Relaxed crystal structures

CsCl (Pm-3m), relaxed in PBE:
{"group": "Pm-3m", "cell": {"a": 4.206}, "sites": [["Cs", "1a", 0, 0, 0], ["Cl", "1b", 0.5, 0.5, 0.5]]}

Cs3LaCl6 (P21/c), relaxed in PBE:
{"group": "P2_1/n", "cell": {"a": 8.254, "b": 8.668, "c": 11.762, "beta": 90.45}, "sites": [["La", "2a", 0, 0, 0], ["Cs", "2d", 0, 0, 0.5], ["Cs", "4e", 0.5239, 0.9368, 0.2465], ["Cl", "4e", 0.1189, 0.0537, 0.2206], ["Cl", "4e", 0.7293, 0.1792, 0.0539], ["Cl", "4e", 0.1694, 0.2637, 0.9273]]}

Cs3AcCl6 (P21/c), relaxed in PBE:
{"group": "P2_1/n", "cell": {"a": 8.347, "b": 8.756, "c": 11.885, "beta": 90.76}, "sites": [["Ac", "2a", 0, 0, 0], ["Cs", "2d", 0, 0, 0.5], ["Cs", "4e", 0.5252, 0.9367, 0.2455], ["Cl", "4e", 0.1255, 0.0591, 0.224], ["Cl", "4e", 0.7249, 0.1821, 0.0573], ["Cl", "4e", 0.1726, 0.2676, 0.9233]]}

Cs3AcCl6 (R-3c), relaxed in PBE:
{"group": "R-3c", "cell": {"a": 13.729, "c": 16.634}, "sites": [["Ac", "6b", 0, 0, 0], ["Cs", "18e", 0.3472, 0, 0.25], ["Cl", "36f", 0.1904, 0.0305, 0.0937]]}

CsAcCl4 (P4/mmm), relaxed in PBE:
{"group": "P4/mmm", "cell": {"a": 5.052, "c": 8.272}, "sites": [["Cs", "1a", 0, 0, 0], ["Ac", "1d", 0.5, 0.5, 0.5], ["Cl", "4i", 0, 0.5, 0.2955]]}

CsAcCl4 (I41/amd), no spin, relaxed in PBE:
{"group": "I4_1/amd", "origin": 2, "cell": {"a": 7.683, "c": 14.119}, "sites": [["Cs", "4a", 0, 0.75, 0.125], ["Ac", "4b", 0, 0.25, 0.375], ["Cl", "16f", 0.2903, 0, 0]]}

Cs3Ac2Cl9 (P321), relaxed in PBE:
{"group": "P321", "cell": {"a": 8.232, "c": 10.508}, "sites": [["Cs", "1a", 0, 0, 0], ["Cs", "2d", "1/3", "2/3", 0.5963], ["Ac", "2d", "1/3", "2/3", 0.1615], ["Cl", "3e", 0.4237, 0, 0], ["Cl", "6g", 0.0899, 0.7332, 0.3092]]}

Cs2AcCl5 (Cmcm), no spin, relaxed in PBE:
{"group": "Cmcm", "cell": {"a": 15.064, "b": 8.861, "c": 9.463}, "sites": [["Cs", "8e", 0.1599, 0, 0], ["Ac", "4c", 0, 0.4132, 0.25], ["Cl", "4c", 0, 0.0828, 0.25], ["Cl", "8f", 0, 0.3178, 0.5576], ["Cl", "8g", 0.1895, 0.3569, 0.25]]}

Cs3AcCl6 (R-3), relaxed in PBE:
{"group": "R-3", "cell": {"a": 14.067, "c": 16.571}, "sites": [["Ac", "3a", 0, 0, 0], ["Ac", "3b", 0, 0, 0.5], ["Cs", "18f", 0.0428, 0.2704, 0.206], ["Cl", "18f", 0.0247, 0.1855, 0.4064], ["Cl", "18f", 0.1768, 0.149, 0.1047]]}
